Relaxed crystal structures

CaB5O7F3 (Cmc21), relaxed in r2SCAN:
{"group": "Cmc2_1", "cell": {"a": 9.895, "b": 8.38, "c": 7.947}, "sites": [["Ca", "4a", 0, 0.2393, 0], ["B", "4a", 0, 0.1726, 0.3772], ["B", "8b", 0.1338, 0.3618, 0.5769], ["B", "8b", 0.2362, 0.2328, 0.3245], ["O", "4a", 0, 0.3119, 0.4978], ["O", "8b", 0.1158, 0.1748, 0.2691], ["O", "8b", 0.1441, 0.2936, 0.7436], ["O", "8b", 0.2449, 0.3172, 0.4703], ["F", "4a", 0, 0.0317, 0.4782], ["F", "8b", 0.1304, 0.4685, 0.0884]]}

Li3B3Te2O12 (Ia-3d), relaxed in r2SCAN:
{"group": "Ia-3d", "cell": {"a": 11.144}, "sites": [["Li", "24c", 0.125, 0, 0.25], ["Te", "16a", 0, 0, 0], ["B", "24d", 0.375, 0, 0.25], ["O", "96h", 0.0387, 0.0493, 0.6596]]}

KBTeO5 (Pna21), relaxed in r2SCAN:
{"group": "Pna2_1", "cell": {"a": 12.394, "b": 6.133, "c": 10.204}, "sites": [["K", "4a", 0.3928, 0.7829, 0.688], ["K", "4a", 0.1027, 0.6868, 0.9414], ["Te", "4a", 0.3865, 0.4962, 0.9909], ["Te", "4a", 0.2449, 0.2529, 0.7434], ["B", "4a", 0.498, 0.3315, 0.7416], ["B", "4a", 0.1825, 0.5006, 0.4915], ["O", "4a", 0.4897, 0.4872, 0.8529], ["O", "4a", 0.5067, 0.4677, 0.6196], ["O", "4a", 0.4, 0.1985, 0.7257], ["O", "4a", 0.5923, 0.1881, 0.7602], ["O", "4a", 0.2293, 0.9894, 0.3619], ["O", "4a", 0.2289, 0.0169, 0.6189], ["O", "4a", 0.1133, 0.3096, 0.4616], ["O", "4a", 0.1082, 0.6872, 0.5167], ["O", "4a", 0.2586, 0.5417, 0.3804], ["O", "4a", 0.2556, 0.46, 0.6037]]}

NaBTeO5 (Pna21), relaxed in r2SCAN:
{"group": "Pna2_1", "cell": {"a": 12.127, "b": 5.982, "c": 10.187}, "sites": [["Na", "4a", 0.3844, 0.7774, 0.67], ["Na", "4a", 0.1135, 0.7413, 0.9147], ["Te", "4a", 0.3879, 0.4993, 0.9615], ["Te", "4a", 0.2414, 0.2538, 0.7172], ["B", "4a", 0.4933, 0.3333, 0.7081], ["B", "4a", 0.1828, 0.5041, 0.4639], ["O", "4a", 0.4863, 0.5013, 0.8151], ["O", "4a", 0.496, 0.4713, 0.5843], ["O", "4a", 0.3969, 0.1867, 0.6992], ["O", "4a", 0.5878, 0.186, 0.7263], ["O", "4a", 0.2369, 0.9977, 0.338], ["O", "4a", 0.2263, 0.0083, 0.595], ["O", "4a", 0.1096, 0.315, 0.4335], ["O", "4a", 0.1051, 0.6879, 0.4843], ["O", "4a", 0.2636, 0.5396, 0.3555], ["O", "4a", 0.2568, 0.4647, 0.5772]]}

KNaB2Te2O10 (Pna21), relaxed in r2SCAN:
{"group": "Pna2_1", "cell": {"a": 12.26, "b": 6.016, "c": 10.202}, "sites": [["Na", "4a", 0.3707, 0.7495, 0.696], ["K", "4a", 0.0958, 0.6544, 0.9189], ["Te", "4a", 0.3886, 0.4732, 0.9816], ["Te", "4a", 0.2541, 0.234, 0.7232], ["B", "4a", 0.5041, 0.332, 0.7278], ["B", "4a", 0.186, 0.4798, 0.4761], ["O", "4a", 0.4952, 0.47, 0.8477], ["O", "4a", 0.5072, 0.4991, 0.6177], ["O", "4a", 0.4105, 0.1776, 0.7074], ["O", "4a", 0.602, 0.196, 0.7354], ["O", "4a", 0.2222, 0.9737, 0.3426], ["O", "4a", 0.2368, -0.0096, 0.6002], ["O", "4a", 0.1138, 0.2876, 0.4524], ["O", "4a", 0.1088, 0.6622, 0.5036], ["O", "4a", 0.254, 0.5149, 0.3574], ["O", "4a", 0.2657, 0.4449, 0.5828]]}

KNaB2Te2O10 (Pna21), relaxed in r2SCAN:
{"group": "Pna2_1", "cell": {"a": 12.208, "b": 6.086, "c": 10.135}, "sites": [["K", "4a", 0.4066, 0.8128, 0.688], ["Na", "4a", 0.1213, 0.7711, 0.9694], ["Te", "4a", 0.3863, 0.5254, 1.0185], ["Te", "4a", 0.2327, 0.2741, 0.7843], ["B", "4a", 0.4874, 0.3356, 0.7703], ["B", "4a", 0.1808, 0.5274, 0.5265], ["O", "4a", 0.4842, 0.5157, 0.8701], ["O", "4a", 0.4944, 0.4396, 0.6357], ["O", "4a", 0.3865, 0.2109, 0.7682], ["O", "4a", 0.5779, 0.1802, 0.797], ["O", "4a", 0.2444, 1.0145, 0.4063], ["O", "4a", 0.2177, 0.0335, 0.6622], ["O", "4a", 0.1116, 0.3381, 0.4885], ["O", "4a", 0.1055, 0.7148, 0.545], ["O", "4a", 0.2689, 0.5697, 0.427], ["O", "4a", 0.2472, 0.4832, 0.6458]]}

KNaB2Te2O10 (C2), relaxed in r2SCAN:
{"group": "C2", "cell": {"a": 6.509, "b": 8.334, "c": 7.058, "beta": 116.88}, "sites": [["K", "2a", 0, 0.155, 0], ["Na", "2b", 0, 0.8493, 0.5], ["Te", "4c", 0.5058, 0.0032, 0.2547], ["B", "2b", 0, 0.1935, 0.5], ["B", "2a", 0, 0.8079, 0], ["O", "2b", 0, 0.5926, 0.5], ["O", "2a", 0, 0.4302, 0], ["O", "4c", 0.1797, 0.0776, 0.6514], ["O", "4c", 0.8026, 0.913, 0.8429], ["O", "4c", 0.4148, 0.2146, 0.1296], ["O", "4c", 0.6089, 0.7959, 0.3925]]}
